Relaxed structures from a DFT study of Ca on Si's site paired with one Si vacancy in CaSi2 (R-3m)

They can include metastable forms and reference structures, such as a clean host or a free molecule. Learned potentials proposed many of the starting structures, and made any amorphous part.

A periodic cell (Ca33Si62), relaxed in r2SCAN:
95
Lattice="0 -8.9353 10.1064 -7.7382 -4.4676 -10.1064 7.7382 -4.4676 -10.1064" pbc="T T T"
Ca 0.017 -8.931 -17.792
Si -0.009 -11.157 -15.621
Si -1.92 -7.803 -15.643
Si 1.963 -7.822 -15.61
Si 0.008 -8.917 -14.679
Ca -0.037 -11.14 -12.519
Ca -1.937 -7.802 -12.53
Ca 1.957 -7.82 -12.513
Si -0.037 -13.382 -10.518
Si 1.928 -10.056 -10.508
Si -1.968 -10.002 -10.488
Si 0.021 -6.695 -10.505
Si 3.915 -6.728 -10.486
Si -3.805 -6.615 -10.481
Si -3.986 -8.89 -9.918
Si -0.004 -15.616 -9.711
Si -1.979 -12.261 -9.729
Si 1.914 -12.294 -9.711
Si 3.903 -8.987 -9.727
Si 0.008 -8.933 -9.708
Si 1.972 -5.607 -9.697
Si 5.865 -5.589 -9.728
Si -5.759 -5.487 -9.734
Si -1.884 -5.54 -9.682
Ca -3.946 -11.125 -7.793
Ca -1.962 -7.82 -7.755
Ca -1.945 -14.502 -7.703
Ca 1.94 -14.523 -7.673
Ca -0.021 -11.169 -7.703
Ca 3.873 -11.187 -7.685
Ca 5.871 -7.858 -7.747
Ca 1.973 -7.849 -7.697
Ca 0.045 -4.494 -7.651
Ca 3.914 -4.486 -7.697
Ca -3.822 -4.438 -7.652
Ca -5.696 -7.596 -7.616
Si -3.879 -13.373 -5.59
Si -1.966 -10.059 -5.59
Si -5.884 -10.006 -5.587
Si 0.001 -13.404 -5.537
Si 3.886 -13.426 -5.504
Si 1.928 -10.073 -5.537
Si 5.788 -10.051 -5.515
Si -3.854 -6.674 -5.491
Si 0.006 -6.725 -5.541
Si 3.882 -6.709 -5.544
Si 1.958 -3.345 -5.541
Si -1.874 -3.386 -5.444
Si -3.928 -11.136 -4.664
Si -1.95 -14.498 -4.605
Si 1.934 -14.52 -4.572
Si -0.027 -11.167 -4.605
Si 3.856 -11.186 -4.572
Si -5.808 -7.796 -4.568
Si -1.949 -7.847 -4.618
Si 1.945 -7.832 -4.594
Si 5.792 -7.812 -4.566
Si 3.885 -4.471 -4.594
Si -3.836 -4.462 -4.519
Si 0.083 -4.516 -4.521
Ca -3.866 -13.348 -2.457
Ca -1.981 -10.083 -2.457
Ca -5.847 -10.027 -2.458
Ca -0.106 -6.927 -2.494
Ca 2.076 -3.147 -2.494
Ca -0.004 -13.401 -2.436
Ca 3.881 -13.422 -2.406
Ca 1.919 -10.059 -2.424
Ca 5.759 -10.035 -2.412
Ca -3.841 -6.701 -2.354
Ca 3.803 -6.663 -2.362
Ca -1.857 -3.396 -2.316
Si -1.937 -12.285 -0.41
Si 1.94 -12.308 -0.398
Si 5.803 -12.279 -0.401
Si -5.788 -12.221 -0.427
Si -3.918 -8.981 -0.427
Si -0.043 -9.035 -0.375
Si 3.809 -8.932 -0.382
Si -1.816 -5.631 -0.192
Si 0.099 -2.314 -0.192
Ca 0.968 -5.027 -0.003
Si 1.837 -7.74 0.189
Si -3.866 -11.171 0.407
Si -0.013 -11.235 0.424
Si 3.87 -11.177 0.399
Si -1.997 -7.906 0.373
Ca 1.922 -10.028 2.351
Ca -1.936 -10.109 2.454
Ca -0.14 -6.906 2.491
Si -0.016 -8.963 4.616
Si 1.952 -10.026 5.488
Si -0.022 -6.709 5.539
Si -1.923 -10.084 5.587
Ca 0.014 -8.96 7.753

A periodic cell (Ca33Si62), relaxed in r2SCAN:
95
Lattice="0 -8.9353 10.1064 -7.7382 -4.4676 -10.1064 7.7382 -4.4676 -10.1064" pbc="T T T"
Ca -0.069 -8.961 -17.761
Si -0.008 -11.13 -15.602
Si -1.962 -7.835 -15.602
Si -0.006 -8.897 -14.69
Ca -1.937 -7.815 -12.559
Ca -0.023 -11.173 -12.532
Ca 1.934 -8.036 -12.338
Si -0.014 -13.416 -10.51
Si -1.946 -10.049 -10.506
Si -3.878 -6.694 -10.499
Si 0.013 -6.686 -10.525
Si 3.855 -6.685 -10.527
Si 1.935 -10.066 -10.442
Si 1.935 -12.27 -9.775
Si 0.013 -15.651 -9.691
Si -1.946 -12.289 -9.711
Si -3.874 -8.928 -9.693
Si -0.014 -8.922 -9.706
Si 3.884 -8.921 -9.707
Si -5.804 -5.558 -9.667
Si -1.926 -5.588 -9.715
Si 1.934 -5.584 -9.676
Si 5.795 -5.588 -9.716
Ca 1.935 -14.299 -7.88
Ca -1.937 -14.523 -7.657
Ca -3.874 -11.167 -7.68
Ca -0.023 -11.165 -7.685
Ca 3.893 -11.164 -7.686
Ca -5.803 -7.797 -7.652
Ca -1.944 -7.811 -7.658
Ca 1.935 -7.826 -7.672
Ca 5.814 -7.81 -7.658
Ca -3.799 -4.494 -7.654
Ca 0.001 -4.464 -7.661
Ca 3.868 -4.464 -7.661
Si -3.897 -13.406 -5.537
Si -0.006 -13.44 -5.526
Si 3.878 -13.437 -5.529
Si 1.934 -10.077 -5.537
Si -5.804 -10.031 -5.528
Si -1.929 -10.047 -5.536
Si 5.799 -10.045 -5.536
Si -3.86 -6.664 -5.495
Si 0.002 -6.704 -5.515
Si 3.868 -6.704 -5.515
Si -1.907 -3.368 -5.495
Si 1.935 -3.351 -5.525
Ca 1.939 -15.637 -5.057
Si -1.962 -14.502 -4.614
Si -3.87 -11.166 -4.595
Si -0.009 -11.207 -4.614
Si 3.878 -11.206 -4.615
Si -5.804 -7.793 -4.573
Si -1.939 -7.824 -4.574
Si 1.935 -7.839 -4.581
Si 5.809 -7.823 -4.574
Si 0.029 -4.463 -4.573
Si 3.841 -4.464 -4.573
Si -3.861 -4.433 -4.582
Ca -0.07 -13.377 -2.455
Ca 3.939 -13.375 -2.457
Ca -1.925 -10.059 -2.452
Ca 1.934 -10.073 -2.458
Ca 5.794 -10.059 -2.452
Ca -1.932 -3.347 -2.452
Ca -3.87 -13.406 -2.448
Ca -5.803 -10.044 -2.438
Ca -3.845 -6.706 -2.425
Ca 0.006 -6.703 -2.43
Ca 3.864 -6.703 -2.43
Ca 1.935 -3.347 -2.431
Si -5.804 -12.286 -0.434
Si -1.943 -12.282 -0.394
Si 1.935 -12.312 -0.443
Si 5.812 -12.281 -0.395
Si -3.854 -8.949 -0.403
Si 0.005 -8.942 -0.417
Si 3.864 -8.942 -0.417
Si -1.922 -5.581 -0.399
Si 1.935 -5.581 -0.391
Si 0.009 -2.226 -0.393
Si -3.882 -11.184 0.417
Si 0.009 -11.176 0.389
Si 3.86 -11.176 0.389
Si -1.922 -7.821 0.395
Si 1.935 -7.821 0.388
Si 0.005 -4.46 0.413
Ca -1.932 -10.055 2.448
Ca 1.935 -10.055 2.427
Ca 0.005 -6.699 2.427
Si 0.029 -8.939 4.569
Si 1.935 -10.051 5.521
Si -1.907 -10.034 5.492
Si 0.001 -6.699 5.511
Ca 0.001 -8.938 7.658

A periodic cell (Ca33Si62), relaxed in r2SCAN:
95
Lattice="0 -8.9353 10.1064 -7.7382 -4.4676 -10.1064 7.7382 -4.4676 -10.1064" pbc="T T T"
Ca -0.006 -8.941 -17.789
Si -0.02 -11.178 -15.662
Si -1.941 -7.822 -15.629
Si 1.935 -7.828 -15.63
Si -0.007 -8.95 -14.699
Ca -0.033 -11.162 -12.534
Ca -1.989 -7.851 -12.527
Ca 1.926 -7.826 -12.538
Si 0 -13.405 -10.522
Si -0.013 -6.71 -10.54
Si 3.851 -6.702 -10.483
Si -1.967 -10.008 -10.445
Si 1.87 -10.028 -10.43
Si -3.847 -6.752 -10.445
Si -4.19 -9.121 -10.073
Si 3.88 -8.975 -9.752
Si -0.002 -15.638 -9.713
Si -1.936 -12.285 -9.72
Si 1.911 -12.283 -9.671
Si -5.803 -5.587 -9.72
Si 5.794 -5.567 -9.705
Si -0.032 -8.881 -9.591
Si -1.903 -5.64 -9.591
Si 1.893 -5.609 -9.64
Ca -2.411 -8.094 -7.977
Ca -3.923 -11.229 -7.751
Ca 5.883 -7.865 -7.778
Ca -5.883 -7.836 -7.751
Ca -1.942 -14.523 -7.683
Ca 1.931 -14.522 -7.665
Ca 3.881 -11.191 -7.67
Ca 2.17 -7.92 -7.712
Ca 3.856 -4.476 -7.656
Ca 0.03 -4.214 -7.712
Ca -0.016 -11.138 -7.643
Ca -3.85 -4.497 -7.643
Ca -0.398 -6.932 -5.81
Si -3.886 -13.416 -5.555
Si -0.008 -13.399 -5.524
Si 3.87 -13.403 -5.522
Si 1.966 -10.058 -5.504
Si 5.811 -10.051 -5.533
Si -5.789 -10.044 -5.539
Si -1.967 -10.044 -5.513
Si -3.878 -6.734 -5.513
Si 3.911 -6.722 -5.531
Si -1.923 -3.321 -5.504
Si 1.938 -3.305 -5.531
Si -1.95 -14.519 -4.592
Si 1.932 -14.522 -4.584
Si -3.862 -11.208 -4.604
Si -0.004 -11.157 -4.577
Si 3.877 -11.192 -4.582
Si -5.834 -7.794 -4.604
Si 2.029 -7.846 -4.581
Si 5.82 -7.812 -4.59
Si -3.86 -4.478 -4.577
Si 3.848 -4.48 -4.593
Si 0.024 -4.373 -4.581
Si -2.343 -8.054 -4.243
Ca -5.761 -10.028 -2.458
Ca -3.879 -13.436 -2.428
Ca -0.01 -13.407 -2.432
Ca 3.868 -13.404 -2.434
Ca 1.945 -10.012 -2.426
Ca 5.788 -10.043 -2.424
Ca -0.001 -6.702 -2.419
Ca 3.858 -6.716 -2.376
Ca -1.894 -3.362 -2.425
Ca 1.916 -3.353 -2.376
Ca -1.953 -10.134 -2.333
Ca -3.949 -6.677 -2.333
Si -5.805 -12.285 -0.416
Si 1.925 -12.302 -0.376
Si 5.801 -12.288 -0.405
Si 0.032 -8.917 -0.39
Si -1.902 -5.566 -0.39
Si -1.946 -12.354 -0.323
Si -3.884 -8.944 -0.333
Si 3.831 -8.947 -0.347
Si -0.029 -2.261 -0.347
Si 1.934 -7.6 0.142
Si 0.189 -4.578 0.142
Si -3.878 -11.191 0.436
Si 3.88 -11.187 0.401
Si -0.029 -11.14 0.354
Si -1.93 -7.816 0.389
Ca 1.934 -9.961 2.329
Ca -1.947 -10.031 2.436
Ca 0.018 -6.692 2.36
Si 0.006 -8.93 4.573
Si -1.95 -10.034 5.525
Si 1.949 -10.042 5.517
Si 0.011 -6.695 5.517
Ca 0 -8.954 7.683

A periodic cell (Ca33Si62), relaxed in r2SCAN:
95
Lattice="0 -8.9353 10.1064 -7.7382 -4.4676 -10.1064 7.7382 -4.4676 -10.1064" pbc="T T T"
Ca -0.012 -8.943 -17.769
Si -0.013 -11.184 -15.634
Si -1.951 -7.828 -15.618
Si 1.925 -7.825 -15.62
Si -0.013 -8.951 -14.683
Ca -0.005 -11.183 -12.53
Ca -1.951 -7.828 -12.528
Ca 1.934 -7.832 -12.524
Si -0.037 -13.407 -10.507
Si -1.922 -10.044 -10.456
Si -3.856 -6.694 -10.455
Si -0.013 -6.709 -10.529
Si 1.911 -10.049 -10.439
Si 3.812 -6.691 -10.448
Si -3.94 -8.976 -9.765
Si 3.972 -8.982 -9.826
Si -0.017 -15.646 -9.712
Si -1.944 -12.292 -9.687
Si 1.921 -12.336 -9.746
Si -5.814 -5.589 -9.687
Si 5.78 -5.587 -9.688
Si -0.009 -8.885 -9.588
Si -1.895 -5.617 -9.588
Si 1.864 -5.625 -9.584
Ca 3.901 -11.224 -7.782
Ca 2.242 -8.023 -7.77
Ca -0.023 -4.098 -7.77
Ca -1.947 -14.527 -7.662
Ca 1.951 -14.51 -7.691
Ca -3.924 -11.219 -7.691
Ca 0.008 -11.177 -7.659
Ca -2.239 -7.994 -7.721
Ca 5.831 -7.869 -7.698
Ca -5.874 -7.84 -7.691
Ca -3.872 -4.456 -7.659
Ca 3.834 -4.488 -7.635
Ca 0.043 -6.676 -5.852
Si -3.888 -13.406 -5.528
Si -0.011 -13.408 -5.513
Si 3.872 -13.401 -5.548
Si -5.819 -10.061 -5.516
Si -1.983 -10.09 -5.506
Si 1.959 -10.092 -5.515
Si 5.785 -10.079 -5.532
Si -3.925 -6.724 -5.506
Si 3.884 -6.734 -5.504
Si -1.957 -3.309 -5.515
Si 1.914 -3.321 -5.504
Si -1.955 -14.523 -4.576
Si 1.935 -14.519 -4.588
Si -3.889 -11.203 -4.572
Si -0.013 -11.164 -4.571
Si 3.852 -11.209 -4.58
Si -5.843 -7.818 -4.571
Si 5.819 -7.825 -4.59
Si -3.871 -4.481 -4.571
Si 3.846 -4.481 -4.572
Si 2.114 -7.957 -4.467
Si -2.118 -7.924 -4.515
Si -0.031 -4.242 -4.467
Ca -0.03 -6.719 -2.495
Ca -3.884 -13.4 -2.424
Ca -0.012 -13.396 -2.418
Ca 3.855 -13.411 -2.438
Ca -1.973 -10.056 -2.359
Ca 5.779 -10.066 -2.444
Ca -3.891 -6.733 -2.359
Ca 3.89 -6.726 -2.41
Ca 1.924 -3.32 -2.41
Ca -5.748 -10.02 -2.341
Ca 1.876 -10.046 -2.326
Ca -1.959 -3.404 -2.325
Si -5.826 -12.316 -0.401
Si 5.786 -12.296 -0.408
Si 3.874 -8.944 -0.368
Si 1.882 -5.615 -0.447
Si -0.005 -2.225 -0.368
Si -1.944 -12.308 -0.332
Si 1.914 -12.34 -0.341
Si -0.237 -8.757 -0.201
Si -1.899 -5.878 -0.202
Si -3.709 -8.843 -0.149
Si 0.011 -11.056 0.28
Si 1.896 -7.861 0.335
Si -0.056 -4.479 0.335
Si -3.919 -11.156 0.361
Si 3.855 -11.188 0.418
Ca -1.966 -9.996 2.324
Ca 1.905 -10.003 2.408
Ca -0.016 -6.71 2.351
Si -0.033 -8.938 4.574
Si -1.978 -10.047 5.526
Si 1.937 -10.035 5.516
Si -0.007 -6.705 5.533
Ca -0.024 -8.949 7.663

A periodic cell (Ca33Si62), relaxed in r2SCAN:
95
Lattice="0 -8.9353 10.1064 -7.7382 -4.4676 -10.1064 7.7382 -4.4676 -10.1064" pbc="T T T"
Ca 0.009 -8.938 -17.781
Si 0.047 -11.183 -15.636
Si -1.932 -7.796 -15.608
Si 1.95 -7.818 -15.629
Si 0.009 -8.937 -14.688
Ca 0.042 -11.154 -12.523
Ca -1.936 -7.796 -12.508
Ca 1.95 -7.814 -12.536
Si 0.017 -13.404 -10.533
Si 1.95 -10.039 -10.49
Si -3.823 -6.706 -10.466
Si 0.022 -6.693 -10.486
Si 3.878 -6.693 -10.486
Si -1.851 -9.964 -10.377
Si -3.985 -9.008 -9.925
Si -1.938 -12.285 -9.773
Si 0.016 -15.629 -9.704
Si 1.95 -12.286 -9.72
Si -5.788 -5.579 -9.723
Si -1.913 -5.536 -9.723
Si 5.812 -5.536 -9.723
Si 0.086 -8.902 -9.617
Si 3.813 -8.902 -9.617
Si 1.95 -5.627 -9.611
Ca -3.869 -11.139 -7.787
Ca -2.005 -7.819 -7.755
Ca 5.903 -7.819 -7.754
Ca -1.928 -14.514 -7.686
Ca 1.95 -14.518 -7.677
Ca 0.009 -11.189 -7.676
Ca 3.891 -11.189 -7.676
Ca -5.789 -7.833 -7.75
Ca -3.847 -4.471 -7.675
Ca 0.001 -4.421 -7.67
Ca 3.898 -4.422 -7.669
Ca 1.95 -7.808 -7.491
Si -3.869 -13.396 -5.554
Si -5.788 -10.048 -5.559
Si -0.184 -6.601 -5.634
Si 4.078 -6.604 -5.629
Si -0.014 -13.427 -5.53
Si 3.914 -13.427 -5.53
Si 1.95 -10.214 -5.54
Si -1.922 -10.043 -5.54
Si 5.821 -10.043 -5.541
Si -3.885 -6.715 -5.529
Si -1.906 -3.328 -5.502
Si 1.95 -3.342 -5.52
Si -1.934 -14.515 -4.587
Si 1.95 -14.515 -4.589
Si -3.857 -11.167 -4.615
Si 0.003 -11.212 -4.595
Si 3.896 -11.212 -4.596
Si -5.789 -7.82 -4.59
Si -1.951 -7.797 -4.593
Si 5.85 -7.797 -4.593
Si -3.848 -4.47 -4.581
Si 0.016 -4.469 -4.574
Si 3.884 -4.468 -4.574
Ca 1.943 -7.727 -4.176
Ca -5.788 -10.055 -2.461
Ca -1.905 -10.034 -2.46
Ca 5.805 -10.034 -2.46
Ca -3.861 -13.417 -2.431
Ca -0.012 -13.431 -2.436
Ca 3.912 -13.431 -2.436
Ca -3.882 -6.686 -2.416
Ca -1.902 -3.328 -2.401
Ca 1.951 -10.364 -2.347
Ca -0.276 -6.532 -2.251
Ca 4.175 -6.533 -2.254
Ca 1.95 -3.423 -2.319
Si 0.081 -8.912 -0.493
Si 3.82 -8.912 -0.493
Si -5.788 -12.278 -0.41
Si -1.92 -12.256 -0.419
Si 5.819 -12.256 -0.419
Si -3.855 -8.936 -0.427
Si -0.016 -2.238 -0.36
Si 1.95 -12.354 -0.325
Si -1.989 -5.496 -0.271
Si 1.95 -7.465 -0.085
Si 0.145 -4.54 0.181
Si -1.901 -7.818 0.333
Si -3.854 -11.161 0.402
Si 0.014 -11.133 0.35
Si 3.885 -11.133 0.351
Ca 1.95 -9.951 2.304
Ca 0.03 -6.671 2.319
Ca -1.91 -10.046 2.42
Si 0.031 -8.928 4.552
Si 1.95 -10.056 5.519
Si -1.904 -10.047 5.519
Si 0.019 -6.699 5.491
Ca 0.023 -8.949 7.676

A periodic cell (Ca33Si62), relaxed in r2SCAN:
95
Lattice="0 -8.9353 10.1064 -7.7382 -4.4676 -10.1064 7.7382 -4.4676 -10.1064" pbc="T T T"
Ca -0.015 -8.938 -17.76
Si -0.01 -11.177 -15.645
Si -1.939 -7.812 -15.623
Si 1.921 -7.838 -15.609
Si -0.028 -8.96 -14.665
Ca 1.904 -7.846 -12.512
Ca -0.031 -11.172 -12.438
Ca -1.95 -7.85 -12.424
Si -0.053 -13.42 -10.454
Si 0.036 -6.73 -10.496
Si 3.845 -6.694 -10.473
Si 1.915 -10.022 -10.432
Si -3.896 -6.727 -10.421
Si -3.801 -9.086 -10.06
Si -1.945 -12.07 -9.951
Si -0.117 -8.988 -9.83
Si 3.932 -8.976 -9.765
Si 0.007 -15.656 -9.705
Si 1.912 -12.298 -9.707
Si -5.813 -5.561 -9.68
Si 5.794 -5.581 -9.682
Si -1.892 -5.647 -9.618
Si 1.898 -5.578 -9.63
Ca -2.241 -8.086 -7.934
Ca -1.937 -14.447 -7.763
Ca -3.899 -11.219 -7.76
Ca 2.117 -7.971 -7.82
Ca -5.81 -7.862 -7.766
Ca 1.918 -14.53 -7.669
Ca 3.867 -11.193 -7.676
Ca -0.017 -11.148 -7.72
Ca 5.814 -7.812 -7.661
Ca 0.021 -4.163 -7.739
Ca -3.854 -4.504 -7.643
Ca 3.865 -4.473 -7.639
Ca -0.26 -6.784 -5.855
Si -3.87 -13.412 -5.551
Si -0.016 -13.408 -5.53
Si 3.858 -13.402 -5.529
Si -1.965 -10.07 -5.531
Si 1.953 -10.068 -5.528
Si -5.796 -10.049 -5.537
Si 5.795 -10.046 -5.514
Si -3.888 -6.745 -5.526
Si 3.883 -6.726 -5.523
Si -1.94 -3.316 -5.515
Si 1.945 -3.315 -5.508
Si -1.948 -14.528 -4.578
Si 1.927 -14.526 -4.582
Si -3.874 -11.21 -4.606
Si -0.005 -11.172 -4.596
Si 3.864 -11.195 -4.585
Si 2.041 -7.885 -4.564
Si -5.845 -7.804 -4.593
Si 5.821 -7.795 -4.574
Si -3.867 -4.489 -4.581
Si 3.876 -4.483 -4.574
Si 0.005 -4.294 -4.533
Si -2.236 -8.008 -4.365
Ca -0.011 -6.705 -2.558
Ca -3.879 -13.432 -2.423
Ca -0.006 -13.434 -2.416
Ca 3.858 -13.402 -2.435
Ca -1.98 -10.136 -2.406
Ca 1.961 -10.055 -2.43
Ca -5.816 -10.037 -2.424
Ca 5.795 -10.016 -2.413
Ca -3.956 -6.713 -2.391
Ca 3.868 -6.723 -2.369
Ca -1.942 -3.33 -2.436
Ca 1.963 -3.347 -2.415
Si -0.025 -8.906 -0.481
Si -1.917 -5.615 -0.468
Si -5.811 -12.291 -0.403
Si 1.925 -12.301 -0.374
Si 5.795 -12.289 -0.399
Si -3.884 -8.959 -0.367
Si 1.855 -5.585 -0.434
Si -0.006 -2.229 -0.378
Si -1.94 -12.342 -0.346
Si 3.899 -8.953 -0.342
Si -0.012 -11.112 0.337
Si -3.881 -11.197 0.431
Si 3.848 -11.188 0.412
Si -1.944 -7.822 0.397
Si 1.911 -7.829 0.356
Si -0.047 -4.481 0.392
Ca -1.963 -10.03 2.435
Ca 1.95 -10.026 2.422
Ca -0.007 -6.702 2.427
Si -0.005 -8.939 4.583
Si -1.967 -10.033 5.52
Si 1.957 -10.034 5.518
Si 0 -6.698 5.521
Ca -0.005 -8.937 7.669

A periodic cell (Ca33Si62), relaxed in r2SCAN:
95
Lattice="0 -8.9353 10.1064 -7.7382 -4.4676 -10.1064 7.7382 -4.4676 -10.1064" pbc="T T T"
Ca -0.009 -8.939 -17.846
Si 0.046 -11.182 -15.729
Si -1.924 -7.775 -15.728
Si 1.929 -7.822 -15.666
Si -0.007 -8.94 -14.747
Ca 0.059 -11.192 -12.6
Ca -1.927 -7.758 -12.598
Ca 1.924 -7.825 -12.559
Si -1.763 -9.952 -10.602
Si 0.009 -13.386 -10.548
Si 1.954 -10.052 -10.503
Si -3.857 -6.721 -10.545
Si 0.009 -6.685 -10.502
Si 3.851 -6.71 -10.492
Si -2.017 -12.252 -10.077
Si -3.9 -9.052 -10.085
Si -0.057 -15.621 -9.739
Si 1.965 -12.306 -9.748
Si 0.077 -8.891 -9.674
Si 3.865 -8.949 -9.688
Si -5.82 -5.64 -9.742
Si -1.944 -5.558 -9.748
Si 1.92 -5.579 -9.686
Si 5.794 -5.578 -9.722
Ca -2.941 -10.626 -7.89
Ca -2.014 -14.411 -7.804
Ca -5.752 -7.937 -7.81
Ca 5.899 -7.881 -7.796
Ca 3.857 -4.351 -7.791
Ca 1.903 -14.534 -7.707
Ca 0.21 -11.163 -7.72
Ca 3.889 -11.182 -7.678
Ca 1.993 -7.785 -7.661
Ca -1.823 -7.642 -7.717
Ca -3.897 -4.489 -7.706
Ca -0.007 -4.452 -7.676
Si -0.022 -13.358 -5.572
Si -3.837 -6.744 -5.571
Si 3.928 -6.668 -5.605
Si 3.832 -13.406 -5.508
Si -5.979 -10.138 -5.465
Si 5.77 -10.073 -5.51
Si 1.965 -10.004 -5.475
Si 0.057 -6.705 -5.471
Si -1.955 -3.382 -5.507
Si 1.896 -3.378 -5.501
Si -4.035 -13.529 -5.448
Si -1.794 -9.974 -5.422
Si -1.945 -14.487 -4.654
Si -3.866 -11.174 -4.73
Si -5.777 -7.848 -4.657
Si 5.854 -7.823 -4.664
Si 3.891 -4.425 -4.66
Si 1.886 -14.524 -4.599
Si -3.896 -4.508 -4.599
Si 0.066 -11.168 -4.527
Si 3.85 -11.166 -4.542
Si -1.898 -7.766 -4.522
Si 2.032 -7.765 -4.52
Si -0.011 -4.493 -4.537
Ca 4.183 -6.521 -2.602
Ca -3.92 -13.421 -2.426
Ca 0 -13.39 -2.411
Ca 3.818 -13.39 -2.389
Ca -5.834 -10.089 -2.436
Ca 1.913 -10.1 -2.361
Ca -3.855 -6.708 -2.412
Ca -1.949 -3.4 -2.387
Ca -1.859 -10.012 -2.346
Ca 5.728 -10.001 -2.342
Ca -0.041 -6.698 -2.348
Ca 1.931 -3.444 -2.336
Si -5.86 -12.317 -0.399
Si -1.983 -12.284 -0.445
Si -3.882 -8.978 -0.446
Si 1.915 -12.283 -0.331
Si 5.672 -12.219 -0.334
Si -1.943 -5.6 -0.333
Si -0.02 -2.361 -0.336
Si 0.129 -8.867 -0.196
Si 3.73 -10.862 0.205
Ca 2.683 -7.494 0.25
Si 0.185 -4.716 0.205
Si -3.913 -11.195 0.384
Si -0.059 -11.167 0.363
Si -1.953 -7.869 0.362
Ca -1.982 -10.079 2.448
Ca 1.768 -10.138 2.498
Ca -0.129 -6.8 2.48
Si 2.636 -7.438 3.249
Si -0.085 -8.984 4.662
Si -2.023 -10.103 5.587
Si -0.136 -6.759 5.648
Si 1.808 -10.151 5.659
Ca -0.116 -8.995 7.79

A periodic cell (Ca33Si62), relaxed in r2SCAN:
95
Lattice="0 -8.9353 10.1064 -7.7382 -4.4676 -10.1064 7.7382 -4.4676 -10.1064" pbc="T T T"
Ca 0.011 -8.927 -17.789
Si -1.844 -7.713 -15.657
Si -0.147 -11.162 -15.631
Si 1.953 -7.82 -15.635
Si 0.004 -8.92 -14.692
Ca -0.077 -11.138 -12.516
Ca -1.931 -7.783 -12.519
Ca 1.944 -7.811 -12.537
Si -0.016 -13.392 -10.532
Si 0.027 -6.674 -10.498
Si 3.892 -6.708 -10.507
Si 1.858 -10.016 -10.432
Si -1.911 -9.93 -10.362
Si -3.824 -6.716 -10.447
Si -4.077 -9.025 -9.933
Si 3.861 -8.975 -9.756
Si 0.003 -15.625 -9.72
Si 1.921 -12.288 -9.721
Si -1.95 -12.249 -9.741
Si -5.798 -5.587 -9.722
Si 1.969 -5.553 -9.696
Si 5.817 -5.559 -9.708
Si -1.901 -5.571 -9.647
Si 0.019 -8.83 -9.5
Ca -3.931 -11.174 -7.76
Ca -2.281 -7.889 -7.782
Ca 5.861 -7.855 -7.779
Ca 2.246 -7.819 -7.764
Ca -1.924 -14.477 -7.695
Ca 1.944 -14.516 -7.679
Ca 3.919 -11.258 -7.725
Ca -0.006 -11.2 -7.695
Ca -5.897 -7.829 -7.727
Ca -3.871 -4.481 -7.671
Ca 3.92 -4.388 -7.663
Ca 0.077 -4.473 -7.626
Si 2.055 -10.272 -5.65
Si -3.871 -13.392 -5.551
Si 3.94 -13.506 -5.535
Si -0.006 -13.378 -5.533
Si -2.041 -10.077 -5.542
Si -5.837 -10.046 -5.532
Si 5.783 -10.029 -5.542
Si -4.067 -6.7 -5.527
Si 3.839 -6.531 -5.546
Si -1.859 -3.5 -5.537
Si 2.007 -3.251 -5.499
Ca 0.211 -8.234 -5.377
Si -1.92 -14.467 -4.585
Si 1.941 -14.516 -4.593
Si 3.923 -11.265 -4.615
Si -3.904 -11.196 -4.589
Si 0.017 -11.163 -4.614
Si -5.966 -7.806 -4.575
Si -3.859 -4.487 -4.572
Si 3.972 -4.353 -4.586
Si -2.332 -7.884 -4.48
Si 5.656 -7.79 -4.549
Si 0.204 -4.445 -4.469
Si 1.822 -6.293 -4.226
Ca 3.901 -13.429 -2.454
Ca 1.979 -9.94 -2.548
Ca -3.869 -13.425 -2.421
Ca 0.02 -13.379 -2.436
Ca -5.813 -10.038 -2.445
Ca -1.953 -10.046 -2.424
Ca 5.775 -10.036 -2.43
Ca -3.968 -6.684 -2.364
Ca -1.865 -3.414 -2.408
Ca 1.987 -3.455 -2.336
Ca -0.046 -6.643 -2.164
Ca 3.908 -6.576 -2.247
Si -5.803 -12.283 -0.412
Si -1.931 -12.302 -0.387
Si 1.969 -12.255 -0.437
Si 5.814 -12.282 -0.416
Si 0.061 -8.997 -0.38
Si -3.878 -8.946 -0.393
Si 3.823 -8.919 -0.392
Si -0.014 -2.267 -0.353
Si -1.936 -5.572 -0.322
Si 1.915 -7.646 0.196
Si 0.151 -4.566 0.199
Si -3.868 -11.178 0.409
Si 0.004 -11.218 0.41
Si 3.907 -11.148 0.38
Si -1.906 -7.862 0.369
Ca 1.942 -9.974 2.345
Ca -1.898 -10.11 2.429
Ca 0.004 -6.702 2.367
Si 0.002 -8.941 4.571
Si -1.869 -10.18 5.52
Si 1.956 -9.996 5.53
Si -0.03 -6.701 5.517
Ca 0.013 -8.978 7.684
